Relaxed structures: amorphous SiO2/HfO2 with an oxide layer of 75% Pa and 25% Li

Each slab has the added oxide between SiO2 below and HfO2 above. Learned potentials melted, quenched and relaxed it. DFT then relaxed only its middle, for up to 12 steps.

A slab (Hf24Li2O112Pa6Si24), relaxed in r2SCAN:
168
Lattice="10.5 0 0 0 10.5 0 0 0 29" pbc="T T F"
O 6.755 5.609 5.206
O 3.919 6.022 5.196
O 9.316 6.219 5.213
O 10.026 8.776 5.212
O 8.464 3.611 5.38
O 1.366 6.71 5.378
O 8.96 0.891 5.595
Si 8.218 5.173 5.779
Si 10.4 7.28 5.78
O 2.693 2.35 5.893
O 5.055 3.831 5.947
Si 5.292 5.45 5.879
O 0.951 0.298 6.06
Si 9.948 10.167 6.062
Si 2.692 6.386 6.23
Si 8.991 2.382 6.299
O 4.995 1.237 6.587
Si 4.161 2.634 6.564
O 0.071 2.704 6.572
Si 1.38 1.749 6.658
O 3.12 7.67 7.124
O 5.401 6.365 7.246
O 5.299 9.043 7.198
O 2.547 5.173 7.323
O 8.339 5.241 7.398
O 10.437 7.407 7.411
O 9.418 9.768 7.561
Si 5.199 0.071 7.713
O 8.08 2.36 7.653
Si 4.609 7.704 7.781
O 3.86 3.095 8.086
O 1.715 1.569 8.222
O 6.625 0.3 8.421
Si 9.597 8.398 8.411
O 3.906 0.121 8.691
Si 3.162 4.442 8.651
O 8.208 7.57 8.68
Si 8.342 5.941 8.839
Si 7.816 1.358 8.922
O 9.907 5.782 9.29
Si 2.645 0.915 9.355
O 4.61 7.649 9.425
O 1.69 4.224 9.475
O 9.139 0.655 9.648
O 4.117 5.183 9.696
O 7.421 5.04 9.782
O 10.257 8.765 9.808
O 1.474 0.092 10.114
O 7.333 2.344 10.141
Si 0.276 4.719 10.143
Si 10.39 10.303 10.307
O 9.634 3.547 10.422
O 3.317 1.89 10.453
Si 4.187 6.553 10.605
Si 8.007 3.777 10.664
O 2.801 6.921 11.338
O 0.505 5.492 11.538
Si 3.993 1.696 11.901
O 5.205 6.331 11.872
O 10.181 10.301 11.895
O 4.36 0.061 12.134
O 5.472 2.292 12.105
O 7.598 4.169 12.143
Pa 6.881 0.764 12.738
O 2.139 9.257 12.826
Pa 1.444 6.566 13.03
O 3 2.137 13.051
Si 0.592 9.844 13.179
O 4.688 8.337 13.35
Si 3.688 9.601 13.298
O 8.29 2.012 13.402
Si 5.218 6.76 13.476
Li 10.194 2.324 13.662
O 7.527 9.603 13.707
O 1.899 4.888 13.8
O 10.477 8.487 13.785
O 9.812 4.489 13.956
O 0.631 0.659 14.061
O 6.569 6.203 14.151
Pa 7.796 4.162 14.29
O 4.027 6.235 14.519
O 6.013 0.907 14.595
O 3.551 10.402 14.691
Hf 3.444 2.07 14.983
O 0.635 6.615 15.162
O 1.593 2.728 15.298
O 4.442 3.722 15.312
O 9.661 2.587 15.774
Pa 0.561 4.566 15.798
Si 4.057 5.21 15.841
O 7.063 3.192 15.894
Pa 7.146 9.823 15.864
O 9.325 10.133 15.884
Hf 10.283 8.293 15.997
Hf 0.64 0.958 16.101
O 5.284 8.992 16.081
O 8.692 5.081 16.311
O 1.408 9.516 16.311
O 8.201 7.842 16.361
O 2.584 5.17 16.517
O 2.745 1.185 16.722
Hf 3.594 9.882 16.889
O 5.179 5.584 17.022
Hf 7.358 6.211 17.34
O 7.369 1.011 17.37
Hf 8.435 2.795 17.38
O 0.346 7.482 17.746
O 10.252 1.238 17.856
O 0.065 4.033 17.95
O 4.967 0.278 18.05
O 6.272 7.775 18.385
O 7.022 4.271 18.452
O 3.073 8.749 18.56
O 3.094 3.557 18.994
O 8.437 6.551 18.977
Pa 4.955 4.294 19.139
Hf 6.487 0.715 19.227
Hf 1.366 7.692 19.314
O 3.145 6.343 19.426
O 8.246 9.849 19.44
O 8.276 2.059 19.467
Hf 1.241 4.144 19.488
Hf 4.553 7.756 19.536
Hf 9.847 0.712 19.654
Hf 7.647 8.023 19.909
O 5.656 2.449 20.037
O 0.487 9.428 20.081
O 0.5 2.442 20.192
O 0.629 5.958 20.162
O 5.739 6.087 20.186
O 5.828 9.359 20.223
Li 8.167 3.888 20.256
O 4.298 0.728 21.777
O 9.549 0.733 21.775
O 4.302 4.229 21.777
O 9.552 4.235 21.776
O 4.304 7.734 21.78
O 9.556 7.727 21.778
O 1.573 0.728 21.971
O 6.823 0.73 21.974
O 1.577 4.229 21.973
O 6.827 4.23 21.971
O 1.582 7.728 21.971
O 6.829 7.727 21.973
Hf 0.459 2.479 22.258
Hf 5.709 2.48 22.261
Hf 0.461 5.98 22.262
Hf 5.713 5.979 22.262
Hf 0.462 9.477 22.258
Hf 5.71 9.478 22.262
Hf 3.045 0.727 23.36
Hf 8.294 0.729 23.359
Hf 3.045 4.226 23.361
Hf 8.296 4.229 23.361
Hf 3.048 7.728 23.363
Hf 8.299 7.728 23.361
O 4.336 2.478 23.73
O 9.586 2.481 23.727
O 4.339 5.976 23.731
O 9.59 5.979 23.733
O 4.339 9.48 23.735
O 9.588 9.481 23.726
O 1.896 2.476 23.787
O 7.146 2.481 23.788
O 1.898 5.979 23.791
O 7.149 5.978 23.79
O 1.897 9.477 23.787
O 7.148 9.477 23.788

A slab (Hf24Li2O112Pa6Si24), relaxed in r2SCAN:
168
Lattice="10.5 0 0 0 10.5 0 0 0 29" pbc="T T F"
O 10.09 9.16 5.036
O 9.346 1.275 5.12
O 10.116 6.56 5.106
O 9.196 4.045 5.252
O 2.081 8.043 5.346
Si 0.441 7.893 5.618
O 7.469 5.895 5.786
Si 9.2 10.285 5.812
Si 9.087 5.543 5.897
O 4.703 9.292 5.936
O 7.614 9.796 5.909
Si 9.341 2.633 6.041
O 5.853 1.203 6.102
O 4.55 5.86 6.093
Si 3.198 8.731 6.418
Si 6.062 10.117 6.448
O 5.995 3.833 6.563
Si 6.083 5.442 6.56
O 0.166 2.857 6.943
Si 6.465 2.39 7.046
O 8.076 2.392 7.021
O 2.293 9.936 7.012
O 10.027 10.475 7.217
Si 3.392 6.002 7.294
O 0.282 7.858 7.259
O 1.754 5.787 7.361
O 9.614 5.577 7.474
O 3.493 7.612 7.571
Si 1.002 10.329 7.912
O 6.267 6.156 8.003
Si 0.398 6.431 8.07
O 6.15 9.936 8.064
O 3.85 4.76 8.264
O 1.461 1.271 8.493
Si 0.568 2.601 8.485
O 6.029 2.026 8.563
O 1.469 3.773 9.13
Si 6.216 0.561 9.245
O 9.704 2.361 9.3
O 0.905 9.51 9.304
Si 3.04 4.021 9.5
Si 6.54 6.332 9.622
O 0.422 6.446 9.649
O 7.758 0.394 9.777
O 3.627 2.582 9.908
O 7.612 7.401 9.988
O 5.045 6.731 10.239
Si 8.859 1.477 10.33
O 6.949 4.846 10.274
O 5.182 0.579 10.502
Li 8.395 8.856 10.459
O 3.157 4.971 10.803
Si 0.563 9.86 10.839
O 2.507 7.429 10.972
O 9.88 0.445 11.062
Si 4.469 1.94 11.136
Si 0.915 7.072 11.052
O 8.106 2.549 11.227
Si 3.799 6.422 11.181
O 10.479 8.401 11.292
Si 7.018 3.754 11.457
O 5.589 3.015 11.579
O 1.755 10.259 11.838
O 0.603 6.118 12.299
O 3.595 1.736 12.487
O 4.242 6.473 12.758
O 7.447 4.297 12.916
Li 9.076 5.468 12.852
O 2.467 4.332 13.718
O 5.136 9.211 13.807
O 10.194 9.423 13.835
O 7.662 9.458 13.755
Pa 1.649 10.053 13.943
O 6.236 1.247 14.027
O 8.924 7.052 14.048
O 2.319 7.948 13.953
Hf 1.49 5.96 14.102
O 10.344 4.662 14.375
Si 8.897 8.641 14.376
Si 6.338 10.189 14.364
Pa 3.467 2.699 14.453
O 9.025 2.381 14.552
Hf 7.104 3.013 14.617
O 1.173 2.139 14.68
O 5.139 3.721 14.712
Pa 4.497 7.422 14.659
O 3.394 0.423 14.914
Si 10.373 3.094 15.008
O 7.657 4.912 15.49
O 3.228 5.998 15.553
Pa 9.125 5.983 16.026
O 0.641 6.637 16.015
O 8.906 8.577 16.034
O 1.28 9.751 16.002
O 6.378 9.973 15.984
O 6.357 7.292 16.262
O 3.644 8.453 16.38
O 7.036 2.597 16.609
O 10.289 3.618 16.576
Hf 3.31 0.005 16.885
O 3.445 2.14 16.913
Hf 2.555 6.739 17.377
Pa 6.761 8.698 17.625
Pa 10.441 9.188 17.77
O 1.923 4.869 17.959
O 8.581 4.975 18.131
O 4.945 10.085 18.14
O 8.499 10.205 18.142
O 1.789 0.06 18.187
Hf 7.139 3.388 18.311
O 5.253 4.267 18.35
O 9.109 7.553 18.401
O 1.296 7.895 18.413
Hf 3.335 3.474 18.551
Hf 0.043 3.883 18.584
O 4.064 6.837 18.576
O 9.068 2.511 19.034
O 1.403 2.644 19.241
O 6.697 7.199 19.321
O 6.644 1.842 19.505
O 3.712 1.886 19.717
Hf 5.139 5.77 19.813
Hf 8.492 6.153 19.832
Hf 5.138 0.487 19.925
Hf 8.47 0.782 19.858
Hf 1.873 0.836 19.984
O 10.398 10.376 20.115
O 10.163 4.992 20.224
O 3.565 4.613 20.323
O 6.997 4.785 20.3
O 6.909 9.955 20.347
O 3.372 10.004 20.435
O 1.635 0.744 22.001
O 5.146 0.739 22.005
O 8.646 0.743 22.003
O 1.629 5.992 21.998
O 5.145 5.989 22
O 8.634 5.994 22.001
O 1.635 3.468 22.192
O 5.138 3.463 22.189
O 8.635 3.467 22.194
O 1.64 8.718 22.188
O 5.143 8.716 22.193
O 8.641 8.717 22.198
Hf 3.386 4.582 22.479
Hf 6.887 4.586 22.484
Hf 10.384 4.586 22.482
Hf 3.391 9.834 22.485
Hf 6.894 9.834 22.487
Hf 10.391 9.838 22.485
Hf 1.636 2.001 23.583
Hf 5.139 2.001 23.584
Hf 8.638 2.001 23.584
Hf 5.14 7.248 23.581
Hf 8.64 7.249 23.585
Hf 1.637 7.252 23.578
O 3.387 5.959 23.944
O 3.388 0.71 23.952
O 6.895 0.711 23.956
O 10.391 0.71 23.959
O 3.387 3.15 24.009
O 6.884 3.152 24.013
O 10.386 3.153 24.011
O 6.889 5.959 23.957
O 10.385 5.96 23.954
O 3.388 8.399 24.01
O 6.888 8.4 24.015
O 10.394 8.402 24.011

A slab (Hf24Li2O112Pa6Si24), relaxed in r2SCAN:
168
Lattice="10.5 0 0 0 10.5 0 0 0 29" pbc="T T F"
O 8.869 8.301 5.203
O 10.175 5.834 5.325
O 0.759 0.532 5.461
O 0.396 3.266 5.506
O 6.502 7.397 5.451
O 6.655 10.052 5.454
O 6.299 2.237 5.59
O 8.28 4 5.605
O 0.887 8.255 5.765
Si 7.415 8.677 5.848
Si 10.03 7.358 5.891
Si 9.808 4.388 5.999
O 5.803 4.938 6.003
Si 6.811 3.659 6.197
Si 0.844 1.93 6.311
Si 6.358 0.833 6.435
Si 0.954 9.727 6.447
Si 6.037 6.415 6.646
O 2.39 1.992 6.874
O 2.43 9.941 7.115
O 4.859 0.7 7.151
O 7.738 0.859 7.333
O 4.779 7.23 7.288
O 10.222 1.77 7.511
O 9.678 7.114 7.455
O 7.6 8.695 7.49
O 10.159 9.803 7.469
Si 3.263 0.778 7.585
O 9.866 4.404 7.614
O 6.827 3.411 7.793
O 7.197 6.24 7.804
Si 9.21 0.554 7.98
Si 8.287 7.394 8.223
O 2.878 5.903 8.355
O 4.265 3.652 8.612
Si 3.914 7.117 8.631
Si 5.831 3.447 9.043
O 1.559 3.815 9.019
Si 0.176 4.677 8.976
O 3.257 8.499 9.136
O 2.844 0.515 9.201
Si 3.011 4.513 9.209
O 0.575 6.223 9.27
O 8.961 0.446 9.551
O 8.849 7.608 9.734
O 5.852 1.996 9.774
O 4.786 6.71 9.953
Si 2.376 9.562 9.966
O 6.487 4.503 10.071
O 0.894 8.725 10.105
O 9.693 4.303 10.21
Si 10.442 7.385 10.2
O 3.363 4.736 10.772
Si 8.787 0.485 11.136
Si 5.974 1.726 11.347
Si 4.157 6.082 11.367
O 7.174 0.624 11.54
O 2.616 9.997 11.525
O 10.32 6.513 11.646
O 9.689 1.712 11.696
Si 6.637 4.583 11.686
Si 9.683 4.964 11.696
O 9.286 9.64 11.854
O 4.626 1.084 11.96
O 1.883 1.962 12.053
O 6.355 3.05 12.193
O 8.128 5.026 12.158
O 5.489 5.573 12.217
O 3.187 6.952 12.216
Si 3.034 0.82 12.394
Si 0.389 2.346 12.606
O 0.098 3.965 12.626
Li 1.585 6.968 12.983
O 4.759 8.696 13.921
O 3.16 0.707 13.99
Pa 9.735 9.749 13.96
Pa 6.244 10.026 13.998
O 0.231 1.61 14.069
O 0.555 8.202 14.078
O 7.874 8.447 14.136
O 8.079 0.496 14.15
O 5.65 1.298 15.054
O 2.344 3.217 15.225
O 2.378 6.549 15.407
O 6.035 6.501 15.527
Pa 4.192 7.489 15.696
Pa 3.856 1.963 15.756
Hf 0.601 2.47 15.943
O 9.652 3.816 15.86
O 9.467 6.633 16.024
Hf 7.672 7.56 15.979
O 6.14 9.182 16.037
O 9.715 9.334 16.035
Hf 0.825 7.715 16.098
O 2.56 8.964 16.098
O 2.17 1.209 16.923
O 10.276 1.288 17.425
O 4.599 3.242 17.486
Pa 9.518 4.888 17.605
O 4.481 0.627 17.724
O 0.937 3.705 17.653
O 4.364 5.997 17.742
O 7.524 6.132 17.739
O 0.835 6.416 17.748
O 7.655 3.573 17.792
O 4.377 8.581 17.791
O 7.846 8.635 17.768
O 7.676 0.673 17.926
O 0.806 9.038 17.94
Hf 2.736 9.856 17.963
Hf 9.428 10.01 18.084
Hf 5.959 4.664 18.176
Hf 6.096 9.852 18.16
Li 2.546 4.863 18.281
Hf 4.354 2.056 19.321
Hf 7.793 2.147 19.323
Pa 0.88 2.218 19.261
O 9.543 3.305 19.433
Hf 4.238 7.201 19.398
Hf 7.819 7.329 19.443
O 2.709 3.222 19.521
Hf 0.853 7.465 19.46
O 6.075 8.435 19.616
O 2.626 8.522 19.556
O 9.507 8.522 19.613
O 2.557 0.666 19.681
O 5.999 3.231 19.659
O 9.498 5.968 19.699
O 5.992 0.67 19.825
O 9.545 0.718 19.823
O 6.015 5.882 19.845
O 2.521 6.034 19.877
O 0.781 1.818 21.489
O 4.285 1.814 21.488
O 7.789 1.817 21.492
O 0.785 7.069 21.501
O 4.287 7.064 21.497
O 7.792 7.066 21.496
O 0.788 4.542 21.697
O 4.284 4.537 21.686
O 7.79 4.54 21.691
O 0.789 9.789 21.689
O 4.29 9.787 21.683
O 7.793 9.789 21.686
Hf 2.539 0.404 21.968
Hf 6.041 0.404 21.972
Hf 9.54 0.408 21.974
Hf 2.537 5.656 21.984
Hf 6.037 5.655 21.977
Hf 9.539 5.658 21.985
Hf 0.786 3.066 23.079
Hf 4.285 3.066 23.074
Hf 7.787 3.069 23.078
Hf 0.789 8.322 23.084
Hf 4.29 8.32 23.078
Hf 7.792 8.32 23.079
O 2.535 1.773 23.439
O 6.036 1.773 23.445
O 9.537 1.776 23.449
O 6.042 7.025 23.449
O 2.539 4.215 23.511
O 6.034 4.215 23.501
O 9.536 4.217 23.511
O 2.539 7.027 23.455
O 9.538 7.028 23.459
O 2.542 9.47 23.502
O 6.04 9.467 23.5
O 9.54 9.472 23.506

A slab (Hf24Li2O112Pa6Si24), relaxed in r2SCAN:
168
Lattice="10.5 0 0 0 10.5 0 0 0 29" pbc="T T F"
O 4.819 0.511 5.11
O 2.461 5.691 5.274
O 5.513 8.206 5.262
O 2.208 0.648 5.438
O 7.657 6.452 5.415
O 1.726 8.403 5.377
O 7.354 10.024 5.378
O 10.147 10.12 5.35
O 3.628 3.132 5.464
O 5.112 5.533 5.451
O 10.402 6.494 5.644
Si 5.764 9.775 5.705
Si 3.611 1.467 5.787
Si 3.704 4.766 5.877
Si 6.106 6.777 5.854
Si 1.471 6.856 5.912
Si 1.202 9.896 5.857
Si 8.765 9.824 6.195
Si 8.962 6.721 6.386
O 8.879 8.307 6.791
O 5.441 9.821 7.313
O 8.666 0.412 7.384
O 3.866 1.414 7.387
O 8.414 3.063 7.532
O 3.632 4.993 7.497
O 1.766 6.825 7.521
O 6.324 6.992 7.459
O 1.096 9.805 7.461
O 8.94 5.704 7.666
Si 5.03 0.634 8.204
Si 7.987 1.631 8.181
O 6.371 1.542 8.254
Si 3.048 6.274 8.342
Si 8.961 4.293 8.462
O 4.09 7.516 8.54
Si 5.662 7.81 8.684
O 0.04 3.918 8.823
O 0.616 1.384 8.967
Si 0.873 10.284 8.981
O 4.711 10.481 9.611
O 8.508 1.537 9.734
Si 0.71 2.784 9.73
O 7.981 4.49 9.697
O 2.621 5.803 9.81
O 6.433 8.302 9.887
O 10.266 9.557 9.964
O 2.097 9.817 9.962
O 2.216 3.072 10.108
Si 1.002 9.107 11.016
O 4.419 1.964 11.055
O 1.092 7.509 11.065
Si 4.781 0.382 11.183
O 10.22 2.853 11.171
Si 8.708 1.896 11.285
Si 7.681 4.605 11.278
Si 2.124 6.283 11.283
Si 3.133 2.837 11.438
O 6.361 5.387 11.609
O 7.589 3.008 11.732
O 1.183 5.062 11.87
O 6.184 0.419 11.989
O 3.737 4.204 11.973
O 9.055 5.131 11.973
O 3.765 10.056 12.12
O 3.337 6.76 12.227
Si 10.378 4.277 12.322
O 8.751 0.934 12.519
O 2.212 2.087 12.514
O 0.991 9.747 12.48
Li 4.147 8.378 12.988
Pa 4.893 5.426 13.2
Li 10.043 10.472 13.324
O 5.732 7.454 13.525
Pa 6.541 1.603 13.741
Pa 2.557 0.41 13.798
O 10.345 3.648 13.755
O 6.089 3.626 13.89
O 4.444 1.473 14.277
O 0.651 1.033 14.548
O 3.403 9.021 14.671
O 3.56 5.274 14.826
Si 6.71 7.474 14.81
O 7.718 8.739 14.904
O 8.131 2.457 15.016
O 7.241 5.919 14.955
Hf 10.232 2.579 15.43
O 6.255 0.666 15.873
O 5.721 7.566 16.116
O 2.831 0.312 16.209
O 5.113 3.636 16.283
O 1.209 3.765 16.283
Pa 7.132 4.133 16.271
Si 3.071 9.14 16.275
O 9.869 8.032 16.468
Hf 3.111 4.602 16.599
O 2.138 7.88 16.619
Hf 8.6 9.446 16.575
O 9.659 0.696 16.755
O 9.194 3.951 16.791
Pa 4.762 1.356 17.038
O 4.179 9.253 17.537
O 3.313 2.777 17.651
O 6.737 2.46 17.862
O 4.158 5.864 17.915
O 7.06 9.257 17.928
O 1.704 5.688 17.961
O 7.023 5.75 17.964
Hf 0.611 7.682 17.987
Pa 5.529 7.493 18.143
Hf 0.169 4.313 18.262
O 1.525 9.595 18.256
O 0.872 2.389 18.493
Hf 0.136 0.546 18.59
O 9.569 9.149 18.727
O 9.782 6.201 18.774
O 3.871 0.814 19.23
O 9.041 3.839 19.453
O 9.015 0.923 19.682
Hf 7.568 2.434 19.699
Hf 2.67 2.504 19.654
Hf 8.061 5.662 19.708
Hf 2.903 5.83 19.718
Hf 2.907 9.511 19.678
O 4.109 7.742 19.783
Hf 7.896 9.612 19.762
O 3.813 4.103 19.94
O 1.53 7.663 20.03
O 1.32 4.303 20.127
O 7.033 7.629 20.059
O 1.494 0.613 20.245
O 6.59 0.625 20.197
O 6.693 4.199 20.258
O 2.624 2.418 21.817
O 7.877 2.418 21.834
O 2.62 5.917 21.816
O 7.872 5.922 21.834
O 2.626 9.431 21.817
O 7.881 9.428 21.835
O 0.095 2.418 22.021
O 5.351 2.421 22.027
O 0.092 5.917 22.017
O 5.346 5.922 22.02
O 0.098 9.42 22.022
O 5.352 9.423 22.026
Hf 1.212 0.67 22.303
Hf 6.466 0.671 22.32
Hf 1.208 4.168 22.3
Hf 6.462 4.171 22.316
Hf 1.207 7.669 22.299
Hf 6.461 7.671 22.317
Hf 3.871 2.42 23.407
Hf 9.129 2.416 23.417
Hf 3.87 5.92 23.405
Hf 9.126 5.916 23.416
Hf 3.874 9.423 23.405
Hf 9.131 9.418 23.417
O 2.581 0.675 23.778
O 5.021 0.67 23.839
O 7.835 0.671 23.796
O 10.278 0.667 23.837
O 2.577 4.171 23.773
O 5.017 4.173 23.834
O 7.831 4.17 23.79
O 10.274 4.167 23.835
O 2.578 7.672 23.768
O 5.016 7.671 23.836
O 7.832 7.671 23.791
O 10.274 7.665 23.832

A slab (Hf24Li2O112Pa6Si24), relaxed in r2SCAN:
168
Lattice="10.5 0 0 0 10.5 0 0 0 29" pbc="T T F"
O 3.032 5.545 5.248
O 3.666 2.724 5.325
O 1.016 7.548 5.282
O 8.821 7.913 5.549
O 10.329 9.98 5.473
O 4.324 0.111 5.709
O 6.169 8.656 5.673
O 1.853 0.997 5.856
O 6.963 6.157 5.913
Si 2.386 6.914 5.93
O 3.54 8.05 5.91
O 9.912 2.078 5.969
Si 3.625 4.202 6.014
Si 10.304 8.427 5.951
Si 3.38 1.358 6.176
Si 7.364 7.682 6.216
Si 0.332 0.782 6.292
Si 4.714 9.126 6.254
O 7.902 3.769 6.401
O 5.187 4.408 6.382
O 10.488 4.592 6.693
Si 9.413 3.357 6.837
Si 6.7 4.818 6.759
O 2.556 3.998 7.238
O 1.871 6.428 7.413
Si 1.29 4.928 7.649
O 10.494 8.426 7.581
O 3.558 1.579 7.783
O 7.48 7.823 7.816
O 0.295 0.471 7.895
O 4.841 9.188 7.855
O 9.469 2.91 8.397
O 6.757 5.049 8.37
Si 10.331 9.633 8.671
O 4.723 3.605 8.997
O 8.816 9.732 9.135
Si 4.122 2.064 9.222
O 0.923 4.449 9.151
Si 7.817 8.451 9.291
Si 5.163 9.809 9.282
O 5.29 0.921 9.484
Si 5.593 4.879 9.518
Si 10.228 3.481 9.714
O 4.711 6.247 9.76
O 6.532 9.229 9.834
O 0.841 9.267 9.845
O 4.04 9.02 10.088
O 3.093 1.782 10.468
O 0.018 2.122 10.53
O 8.342 7.558 10.535
Si 4.092 7.492 10.667
O 9.478 4.452 10.801
O 6.425 4.489 10.858
O 2.487 7.342 10.862
Si 1.574 8.666 11.146
Li 8.038 5.741 11.222
Li 7.188 0.76 11.654
O 2.385 9.898 11.786
Si 2.749 0.968 11.893
O 5.053 7.657 11.94
Si 10.339 1.66 12.091
O 9.412 0.345 12.241
O 0.418 8.214 12.184
Si 6.063 3.775 12.33
Si 9.984 4.517 12.416
O 4.47 3.917 12.489
O 1.083 4.47 12.546
O 6.904 9.657 12.53
O 1.401 1.61 12.583
O 6.698 2.303 12.558
Pa 8.936 8.553 12.642
O 3.988 1.075 12.903
O 9.582 2.922 12.882
O 9.23 5.823 12.952
Si 5.853 8.528 13.057
O 7.008 4.627 13.332
O 3.119 6.306 13.283
O 7.069 7.444 13.389
Hf 2.804 4.366 13.5
O 4.831 8.951 14.24
O 9.267 8.148 14.598
Pa 7.708 2.263 14.742
O 3.176 2.781 14.847
Hf 4.158 1.01 14.881
O 6.234 0.937 14.985
Pa 7.426 5.932 14.99
O 5.393 6.091 15.053
Pa 3.498 7.133 15.092
O 2.376 0.192 15.229
O 9.993 0.283 15.17
O 9.025 3.862 15.327
O 2.573 5.093 15.432
O 6.307 3.587 15.495
Si 0.923 0.573 15.838
O 1.797 8.046 16.008
O 7.177 7.734 16.221
O 1.011 2.07 16.565
O 9.53 6.343 16.619
Hf 2.711 3.486 16.743
Pa 9.542 8.424 16.711
O 4.424 2.037 16.919
O 7.867 2.345 17.089
O 4.135 7.434 17.186
Hf 9.456 4.018 17.283
O 0.876 10.143 17.264
O 7.769 10.142 17.288
O 7.545 4.962 17.371
O 4.376 9.918 17.431
Hf 6.015 3.518 17.528
O 0.953 4.476 17.547
O 4.287 4.618 17.476
Hf 6.226 8.832 17.674
Hf 2.485 8.725 17.811
O 0.533 7.806 18.245
O 8.321 7.983 18.475
O 2.658 2.248 18.687
Hf 4.363 0.953 18.783
Hf 7.867 0.98 18.761
O 9.593 2.49 18.795
Pa 0.813 1.263 18.892
Hf 4.287 6.095 18.904
O 6.07 2.116 18.978
Hf 0.986 6.001 18.971
Hf 7.679 6.216 19.005
O 5.938 7.355 19.019
O 2.673 7.349 19.229
O 9.54 5.204 19.3
O 6.04 4.85 19.4
O 2.573 10.229 19.358
O 6.152 10.152 19.359
O 9.624 10.469 19.39
O 2.62 4.912 19.5
O 0.835 0.865 21.063
O 4.342 0.867 21.058
O 7.845 0.861 21.067
O 0.831 6.112 21.063
O 4.34 6.112 21.059
O 7.837 6.111 21.063
O 4.343 8.842 21.243
O 0.835 3.588 21.252
O 4.338 3.591 21.252
O 7.836 3.584 21.252
O 0.84 8.84 21.255
O 7.845 8.837 21.255
Hf 2.586 4.708 21.545
Hf 6.089 4.708 21.546
Hf 9.585 4.707 21.545
Hf 2.592 9.96 21.541
Hf 6.096 9.96 21.541
Hf 9.592 9.96 21.552
Hf 0.838 2.123 22.644
Hf 4.339 2.125 22.642
Hf 7.838 2.123 22.648
Hf 0.836 7.374 22.644
Hf 4.339 7.377 22.636
Hf 7.838 7.372 22.645
O 2.594 0.836 23.009
O 6.09 0.836 23.011
O 9.593 0.835 23.024
O 2.587 6.088 23.009
O 6.09 6.086 23.015
O 9.586 6.083 23.015
O 2.587 3.276 23.072
O 6.087 3.277 23.076
O 9.586 3.275 23.073
O 2.593 8.527 23.066
O 6.087 8.527 23.067
O 9.589 8.525 23.08
